Relaxed surfaces of B7N7Mo4SeS7NiCoMnBr3Cl3 (P-3)

Miller indices refer to the conventional cell with roughly a = 6.5 Å, c = 31.4 Å. A slab's termination, or an adsorbate's site, needn't be the most stable one. Unless it was free, the lattice is the bulk crystal's, which may come from another functional.

A (0001) slab (14 B, 6 Br, 6 Cl, 2 Co, 2 Mn, 8 Mo, 14 N, 2 Ni, 14 S and 2 Se atoms), relaxed in r2SCAN+rVV10:
70
Lattice="6.5228 0 0 -3.2614 5.6489 0 0 0 42.6991" pbc="T T F"
N 0.931 2.69 7.234
N -1.398 3.498 7.234
B 0 3.766 7.233
N 0.466 5.11 7.234
N 1.398 0.269 7.256
B 2.796 0.538 7.26
N 5.59 1.076 7.256
B 0.466 1.346 7.251
N 3.261 1.883 7.275
B 4.659 2.153 7.26
B 2.329 2.958 7.26
N 2.796 4.303 7.256
B -2.329 4.573 7.251
B 1.863 5.38 7.251
Se 0 0 10.543
S 3.256 0.002 10.698
S 1.635 2.828 10.698
S 4.893 2.819 10.698
Mo 0.004 1.9 12.225
Mo 3.261 1.883 12.226
Mo -1.618 4.695 12.225
Mo 1.614 4.703 12.225
S 0 0 13.731
S 3.252 0.002 13.757
S 1.637 2.832 13.757
S 4.895 2.815 13.757
Br 1.025 1.85 17.164
Br -2.171 3.836 17.164
Br 1.147 5.611 17.164
Ni 0 0 18.576
Co 0 3.766 18.6
Mn 3.261 1.883 18.675
Cl -1.002 1.865 19.856
Cl 2.147 3.848 19.856
Cl -1.145 5.584 19.856
Cl 4.406 0.065 22.843
Cl 1.114 1.801 22.843
Cl 4.264 3.783 22.843
Mn 0 3.766 24.024
Ni 0 0 24.123
Co 3.261 1.883 24.099
Br 2.115 0.038 25.535
Br 5.433 1.813 25.535
Br 2.237 3.799 25.535
S -1.634 2.833 28.942
S 1.624 2.817 28.942
S 0.009 5.647 28.942
S 0 0 28.968
Mo 1.647 0.946 30.474
Mo 4.88 0.954 30.474
Mo 3.257 3.749 30.474
Mo 0 3.766 30.473
S -1.632 2.83 32.001
S 1.627 2.821 32.001
S 0.005 5.647 32.001
Se 0 0 32.156
B 1.398 0.269 35.448
B 5.59 1.076 35.448
N 0.466 1.345 35.443
B 0.933 2.691 35.439
B -1.398 3.496 35.439
N 0 3.766 35.424
B 2.795 4.303 35.448
N -2.329 4.573 35.443
B 0.465 5.111 35.439
N 1.863 5.38 35.443
N 2.795 0.538 35.465
B 3.261 1.883 35.466
N 4.659 2.151 35.465
N 2.33 2.959 35.465

A (0001) slab (14 B, 6 Br, 6 Cl, 2 Co, 2 Mn, 8 Mo, 14 N, 2 Ni, 14 S and 2 Se atoms), relaxed in r2SCAN+rVV10:
70
Lattice="6.5228 0 0 -3.2614 5.6489 0 0 0 42.9753" pbc="T T F"
Cl 4.411 0.062 7.253
Cl 1.11 1.797 7.253
Cl 4.263 3.789 7.253
Mn 0 3.766 8.445
Ni 0 0 8.537
Co 3.261 1.883 8.51
Br 2.117 0.04 9.947
Br 5.43 1.813 9.947
Br 2.237 3.796 9.947
S 0 0 13.392
S -1.634 2.833 13.364
S 1.624 2.817 13.364
S 0.009 5.647 13.364
Mo 1.647 0.946 14.896
Mo 4.88 0.954 14.896
Mo 3.257 3.749 14.896
Mo 0 3.766 14.896
S -1.632 2.83 16.424
S 1.627 2.821 16.424
S 0.005 5.647 16.424
Se 0 0 16.58
N 0.466 1.345 19.845
B 0.933 2.691 19.843
B -1.397 3.496 19.843
N 0 3.766 19.826
N -2.329 4.573 19.845
B 0.465 5.111 19.843
N 1.863 5.38 19.845
B 1.398 0.269 19.852
N 2.795 0.539 19.866
B 5.59 1.076 19.852
B 3.261 1.883 19.868
N 4.659 2.151 19.866
N 2.33 2.959 19.866
B 2.795 4.303 19.852
N 1.398 0.269 23.13
B 2.796 0.538 23.132
N 5.59 1.076 23.13
B 0.466 1.346 23.123
N 3.261 1.883 23.15
B 4.659 2.153 23.132
N 0.931 2.69 23.11
B 2.329 2.958 23.132
N -1.398 3.498 23.11
B 0 3.766 23.107
N 2.796 4.303 23.13
B -2.329 4.573 23.123
N 0.467 5.11 23.11
B 1.863 5.38 23.123
Se 0 0 26.395
S 3.256 0.002 26.552
S 1.635 2.828 26.552
S 4.893 2.819 26.552
Mo 0.005 1.9 28.079
Mo 3.261 1.883 28.08
Mo -1.619 4.695 28.079
Mo 1.614 4.703 28.079
S 0 0 29.584
S 3.252 0.002 29.611
S 1.637 2.832 29.611
S 4.895 2.815 29.611
Br 1.024 1.853 33.028
Br -2.168 3.835 33.028
Br 1.144 5.609 33.028
Ni 0 0 34.438
Mn 3.261 1.883 34.531
Co 0 3.766 34.465
Cl -1.002 1.86 35.722
Cl 2.152 3.851 35.722
Cl -1.15 5.587 35.722
